Relaxed surfaces of Hf4ZrC5 (I4/m)

Miller indices refer to the conventional cell with roughly a = 7.4 Å, c = 4.7 Å. A slab's termination, or an adsorbate's site, needn't be the most stable one. Unless it was free, the lattice is the bulk crystal's, which may come from another functional.

A (001) slab (20 C, 16 Hf and 4 Zr atoms), relaxed in r2SCAN:
40
Lattice="7.3598 0 0 0 7.3598 0 0 0 21.9816" pbc="T T F"
C 0 0 7.507
C 2.938 1.456 7.516
C 5.904 2.938 7.516
Zr 3.68 3.68 7.549
C 1.456 4.421 7.516
C 4.421 5.904 7.516
Hf 5.153 0.735 7.596
Hf 0.735 2.207 7.596
Hf 6.625 5.153 7.596
Hf 2.207 6.625 7.596
Zr 0 0 9.849
C 5.14 0.741 9.824
Hf 2.943 1.473 9.843
C 0.741 2.22 9.824
Hf 5.887 2.943 9.843
C 3.68 3.68 9.809
Hf 1.473 4.417 9.843
C 6.619 5.14 9.824
Hf 4.417 5.887 9.843
C 2.22 6.619 9.824
Hf 5.153 0.737 12.139
Hf 0.737 2.207 12.139
Zr 3.68 3.68 12.132
Hf 6.623 5.153 12.139
Hf 2.207 6.623 12.139
C 0 0 12.172
C 2.939 1.46 12.158
C 5.9 2.939 12.158
C 1.46 4.421 12.158
C 4.421 5.9 12.158
Zr 0 0 14.432
Hf 2.945 1.473 14.386
Hf 5.887 2.945 14.386
Hf 1.473 4.415 14.386
Hf 4.415 5.887 14.386
C 5.136 0.741 14.465
C 0.741 2.224 14.465
C 3.68 3.68 14.475
C 6.618 5.136 14.465
C 2.224 6.618 14.465

A (001) slab with NH3 added as an adsorbate (20 C, 3 H, 16 Hf, 1 N and 4 Zr atoms), relaxed in r2SCAN with the first 20 atoms held:
44
Lattice="7.3598 0 0 0 7.3598 0 0 0 21.9816" pbc="T T F"
C 0 0 6.257
Hf 5.153 0.735 6.346
C 2.938 1.456 6.266
Hf 0.735 2.207 6.346
C 5.904 2.938 6.266
Zr 3.68 3.68 6.299
C 1.456 4.421 6.266
Hf 6.625 5.153 6.346
C 4.421 5.904 6.266
Hf 2.207 6.625 6.346
Zr 0 0 8.599
C 5.14 0.741 8.574
Hf 2.943 1.473 8.593
C 0.741 2.22 8.574
Hf 5.887 2.943 8.593
C 3.68 3.68 8.559
Hf 1.473 4.417 8.593
C 6.619 5.14 8.574
Hf 4.417 5.887 8.593
C 2.22 6.619 8.574
C 0.002 0.001 10.923
Hf 5.141 0.741 10.896
C 2.939 1.46 10.897
Hf 0.749 2.203 10.895
C 5.898 2.938 10.909
Zr 3.676 3.668 10.889
C 1.461 4.419 10.909
Hf 6.623 5.153 10.883
C 4.42 5.903 10.909
Hf 2.211 6.635 10.896
Hf 5.897 2.947 13.126
Hf 1.471 4.426 13.126
Hf 4.417 5.877 13.127
C 5.15 0.737 13.223
Hf 2.942 1.475 13.234
C 0.733 2.229 13.223
C 3.685 3.692 13.235
C 6.62 5.137 13.211
C 2.22 6.609 13.223
Zr 7.349 7.359 13.17
N 3.021 1.467 15.637
H 3.948 1.151 15.9
H 2.337 0.843 16.047
H 2.882 2.4 16.003

A (001) slab with NH3 added as an adsorbate (20 C, 3 H, 16 Hf, 1 N and 4 Zr atoms), relaxed in r2SCAN with the first 20 atoms held:
44
Lattice="7.3598 0 0 0 7.3598 0 0 0 21.9816" pbc="T T F"
C 0 0 6.257
Hf 5.153 0.735 6.346
C 2.938 1.456 6.266
Hf 0.735 2.207 6.346
C 5.904 2.938 6.266
Zr 3.68 3.68 6.299
C 1.456 4.421 6.266
Hf 6.625 5.153 6.346
C 4.421 5.904 6.266
Hf 2.207 6.625 6.346
Zr 0 0 8.599
C 5.14 0.741 8.574
Hf 2.943 1.473 8.593
C 0.741 2.22 8.574
Hf 5.887 2.943 8.593
C 3.68 3.68 8.559
Hf 1.473 4.417 8.593
C 6.619 5.14 8.574
Hf 4.417 5.887 8.593
C 2.22 6.619 8.574
C 0 0 10.909
Hf 5.164 0.733 10.895
C 2.937 1.459 10.91
Hf 0.733 2.196 10.895
C 5.9 2.937 10.909
Zr 3.68 3.68 10.878
C 1.459 4.424 10.91
Hf 6.627 5.165 10.895
C 4.423 5.9 10.909
Hf 2.195 6.627 10.895
Hf 2.952 1.474 13.128
Hf 5.885 2.953 13.127
Hf 1.474 4.408 13.129
Hf 4.407 5.886 13.128
C 5.13 0.744 13.223
C 0.744 2.23 13.224
C 3.68 3.679 13.224
C 6.615 5.127 13.223
C 2.233 6.615 13.223
Zr 7.358 0.003 13.273
N 0.049 7.291 15.724
H 1.004 7.117 16.017
H 6.831 6.527 16.052
H 7.09 0.791 16.152
